Relaxed crystal structures

Si2P2S (Imm2), relaxed in r2SCAN:
{"group": "Imm2", "cell": {"a": 3.574, "b": 10.707, "c": 5.318}, "sites": [["S", "2a", 0, 0, 0.239], ["Si", "4d", 0, 0.1665, 0.0124], ["P", "4d", 0, 0.3389, 0.2535]]}

GeSi2P4 (I-42m), relaxed in r2SCAN:
{"group": "I-42m", "cell": {"a": 5.118, "c": 10.447}, "sites": [["Ge", "2a", 0, 0, 0], ["Si", "4d", 0, 0.5, 0.25], ["P", "8i", 0.273, 0.273, 0.1187]]}

GeSiP2H2 (Cm), relaxed in r2SCAN:
{"group": "Cm", "cell": {"a": 11.897, "b": 3.582, "c": 4.941, "beta": 87.2}, "sites": [["Si", "2a", 0.1774, 0, 0.0304], ["H", "2a", 0.082, 0, 0.2363], ["P", "2a", 0.3469, 0, 0.2159], ["P", "2a", 0.6503, 0, 0.7589], ["Ge", "2a", 0.8227, 0, 0.5106], ["H", "2a", 0.9239, 0, 0.6902]]}

Si4P4SeS (Cm), relaxed in r2SCAN:
{"group": "Cm", "cell": {"a": 6.447, "b": 10.856, "c": 6.444, "beta": 67.56}, "sites": [["S", "2a", 0.111, 0, 0.111], ["Se", "2a", 0.6253, 0, 0.6226], ["Si", "4b", 0.0021, 0.1658, -0.0014], ["Si", "4b", 0.5006, 0.1714, 0.4992], ["P", "4b", 0.1229, 0.3352, 0.1209], ["P", "4b", 0.6234, 0.3402, 0.6199]]}

Be2SiP2S (I-4m2), relaxed in r2SCAN:
{"group": "I-4m2", "cell": {"a": 3.565, "c": 15.082}, "sites": [["Si", "2a", 0, 0, 0], ["P", "4f", 0, 0.5, 0.091], ["Be", "4e", 0, 0, 0.3286], ["S", "2d", 0, 0.5, 0.75]]}

Be3SiP2S2 (P-4m2), relaxed in r2SCANh:
{"group": "P-4m2", "cell": {"a": 3.538, "c": 9.942}, "sites": [["Si", "1a", 0, 0, 0], ["P", "2g", 0, 0.5, 0.1381], ["Be", "2f", 0.5, 0.5, 0.261], ["S", "2g", 0, 0.5, 0.6194], ["Be", "1d", 0, 0, 0.5]]}

Be2SiP2Se (I-4m2), relaxed in r2SCANh:
{"group": "I-4m2", "cell": {"a": 3.622, "c": 15.372}, "sites": [["Si", "2a", 0, 0, 0], ["P", "4f", 0, 0.5, 0.0883], ["Be", "4e", 0, 0, 0.3347], ["Se", "2d", 0, 0.5, 0.75]]}

Be2SiP2Se (I-4m2), relaxed in r2SCAN:
{"group": "I-4m2", "cell": {"a": 3.621, "c": 15.415}, "sites": [["Si", "2a", 0, 0, 0], ["P", "4f", 0, 0.5, 0.0884], ["Be", "4e", 0, 0, 0.3347], ["Se", "2d", 0, 0.5, 0.75]]}
